Relaxed structures: MgSe/Zn0.4375Cd0.5625Se on GaSb(001)

Each layer is strained to the substrate's lattice, and an alloy is one quasirandom cell.

A superlattice of the two layers (Cd14Mg24Se48Zn10), relaxed in r2SCAN:
96
Lattice="8.6394 0 0 0 8.6394 0 0 0 33.8162" pbc="T T T"
Mg 4.296 0.022 0.71
Mg 4.296 4.297 0.71
Mg 0.018 0.024 0.78
Mg 0.018 4.299 0.788
Se 6.457 0.023 2.126
Se 6.456 4.296 2.126
Se 2.178 0.005 2.176
Se 2.179 4.314 2.176
Mg 6.471 6.48 3.519
Mg 2.17 2.159 3.58
Mg 6.47 2.16 3.564
Mg 2.17 6.48 3.566
Se 8.628 6.478 4.944
Se 4.326 2.161 4.983
Se 8.635 2.161 4.964
Se 4.334 6.478 4.962
Mg 0 4.324 6.368
Mg 4.326 4.324 6.375
Mg 0 8.635 6.365
Mg 4.326 8.634 6.372
Se 6.482 -0.001 7.777
Se 2.163 4.32 7.775
Se 6.483 4.32 7.78
Se 2.164 8.638 7.771
Mg 2.173 2.158 9.184
Mg 6.477 2.158 9.184
Mg 2.173 6.481 9.182
Mg 6.477 6.481 9.182
Se 0.004 2.156 10.575
Se 4.327 2.157 10.609
Se 0.004 6.482 10.566
Se 4.326 6.481 10.602
Mg 0.001 4.324 11.964
Mg 4.331 4.323 12.016
Mg 0.001 8.634 11.975
Mg 4.331 8.634 12.025
Se 2.14 4.326 13.381
Se 6.512 4.334 13.404
Se 2.141 8.631 13.397
Se 6.511 8.624 13.418
Mg 2.116 2.166 14.776
Mg 6.535 2.166 14.791
Mg 2.118 6.472 14.803
Mg 6.542 6.473 14.848
Se 4.32 2.176 16.07
Se 4.309 6.459 16.124
Se 0.012 2.169 16.268
Se 0.035 6.47 16.325
Zn 0.026 0.026 17.579
Cd 4.29 0.019 17.588
Zn 0.025 4.292 17.615
Cd 4.288 4.294 17.649
Se 6.594 0 18.911
Se 2.042 0.102 19.005
Se 6.608 4.318 18.974
Se 2.024 4.213 19.07
Zn 2.094 2.13 20.424
Cd 2.096 6.503 20.45
Cd 6.542 2.133 20.464
Cd 6.549 6.505 20.462
Se 4.189 2.151 21.743
Se 0.132 2.034 21.919
Se 4.318 6.483 21.891
Se 0.005 6.598 22.066
Cd 0.039 4.27 23.346
Cd 4.259 4.268 23.346
Zn 0.04 0.041 23.385
Cd 4.264 0.047 23.368
Se 6.591 0.132 24.707
Se 2.035 0.003 24.844
Se 6.479 4.209 24.8
Se 2.139 4.321 24.933
Zn 2.097 2.143 26.146
Zn 6.544 2.148 26.125
Cd 6.555 6.516 26.139
Zn 2.099 6.5 26.157
Se 4.321 2.13 27.281
Se 4.207 6.5 27.413
Se -0.001 2.158 27.509
Se 0.126 6.484 27.638
Cd 4.266 4.267 28.829
Zn 0.035 0.043 28.867
Cd 4.265 0.046 28.884
Zn 0.034 4.278 28.86
Se 6.589 0.005 30.179
Se 6.579 4.315 30.159
Se 2.032 0.13 30.322
Se 2.044 4.188 30.301
Zn 2.103 2.165 31.731
Cd 6.514 2.166 31.708
Cd 2.113 6.474 31.68
Cd 6.523 6.474 31.687
Se 4.204 2.161 33.069
Se 0.097 2.167 33.178
Se 4.317 6.479 33.162
Se 8.638 6.476 33.27
